Relaxed crystal structures

ZrGeSb (P4/nmm), relaxed in vdW-DF-cx:
{"group": "P4/nmm", "origin": 2, "cell": {"a": 3.802, "c": 8.605}, "sites": [["Ge", "2a", 0.75, 0.25, 0], ["Zr", "2c", 0.25, 0.25, 0.2501], ["Sb", "2c", 0.25, 0.25, 0.6116]]}

NbGeSb (P4/nmm), relaxed in vdW-DF-cx:
{"group": "P4/nmm", "origin": 2, "cell": {"a": 3.71, "c": 8.202}, "sites": [["Ge", "2a", 0.75, 0.25, 0], ["Nb", "2c", 0.25, 0.25, 0.2457], ["Sb", "2c", 0.25, 0.25, 0.6137]]}

Rh3Ge2Sb (P6/mmm), relaxed in vdW-DF-cx:
{"group": "P6/mmm", "cell": {"a": 5.506, "c": 3.896}, "sites": [["Rh", "3f", 0.5, 0, 0], ["Sb", "1a", 0, 0, 0], ["Ge", "2d", "1/3", "2/3", 0.5]]}

Mg8GeSb (P4mm), relaxed in vdW-DF-cx:
{"group": "P4mm", "cell": {"a": 4.504, "c": 11.75}, "sites": [["Mg", "2c", 0.5, 0, 0], ["Ge", "1a", 0, 0, 0.1458], ["Mg", "2c", 0.5, 0, 0.2788], ["Sb", "1b", 0.5, 0.5, 0.437], ["Mg", "2c", 0.5, 0, 0.6088], ["Mg", "1a", 0, 0, 0.7965], ["Mg", "1b", 0.5, 0.5, 0.8096]]}

Mg8GeSb (Pmmm), relaxed in vdW-DF-cx:
{"group": "Pmmm", "cell": {"a": 4.545, "b": 4.459, "c": 11.805}, "sites": [["Ge", "1a", 0, 0, 0], ["Mg", "2s", 0.5, 0, 0.1369], ["Mg", "2r", 0, 0.5, 0.1438], ["Mg", "2q", 0, 0, 0.3369], ["Mg", "2t", 0.5, 0.5, 0.3296], ["Sb", "1d", 0.5, 0, 0.5]]}

Mg4Ge (P4/nmm), relaxed in vdW-DF-cx:
{"group": "P4/nmm", "origin": 2, "cell": {"a": 4.465, "c": 11.292}, "sites": [["Mg", "2a", 0.75, 0.25, 0], ["Mg", "2c", 0.25, 0.25, 0.4937], ["Mg", "4f", 0.75, 0.25, 0.2903], ["Ge", "2c", 0.25, 0.25, 0.8564]]}

Mg6GeSb (P4/nmm), relaxed in vdW-DF-cx:
{"group": "P4/nmm", "origin": 2, "cell": {"a": 4.555, "c": 18.471}, "sites": [["Mg", "2a", 0.75, 0.25, 0], ["Ge", "2c", 0.25, 0.25, 0.0866], ["Mg", "4f", 0.75, 0.25, 0.1722], ["Sb", "2c", 0.25, 0.25, 0.7314], ["Mg", "4f", 0.75, 0.25, 0.3806], ["Mg", "2c", 0.25, 0.25, 0.4958]]}

Mg6GeSb (P4/nmm), relaxed in r2SCAN:
{"group": "P4/nmm", "origin": 2, "cell": {"a": 4.537, "c": 18.377}, "sites": [["Mg", "2a", 0.75, 0.25, 0], ["Ge", "2c", 0.25, 0.25, 0.0867], ["Mg", "4f", 0.75, 0.25, 0.1723], ["Sb", "2c", 0.25, 0.25, 0.7317], ["Mg", "4f", 0.75, 0.25, 0.3818], ["Mg", "2c", 0.25, 0.25, 0.4956]]}

Ca8GeSb (P4mm), relaxed in vdW-DF-cx:
{"group": "P4mm", "cell": {"a": 5.125, "c": 13.402}, "sites": [["Ca", "2c", 0.5, 0, 0], ["Ge", "1a", 0, 0, 0.1326], ["Ca", "2c", 0.5, 0, 0.2584], ["Sb", "1b", 0.5, 0.5, 0.4], ["Ca", "2c", 0.5, 0, 0.5477], ["Ca", "1a", 0, 0, 0.77], ["Ca", "1b", 0.5, 0.5, 0.7741]]}

Pd5GeSb (P4/mmm), relaxed in vdW-DF-cx:
{"group": "P4/mmm", "cell": {"a": 4.001, "c": 7.003}, "sites": [["Pd", "1a", 0, 0, 0], ["Sb", "1c", 0.5, 0.5, 0], ["Pd", "4i", 0, 0.5, 0.2884], ["Ge", "1b", 0, 0, 0.5]]}
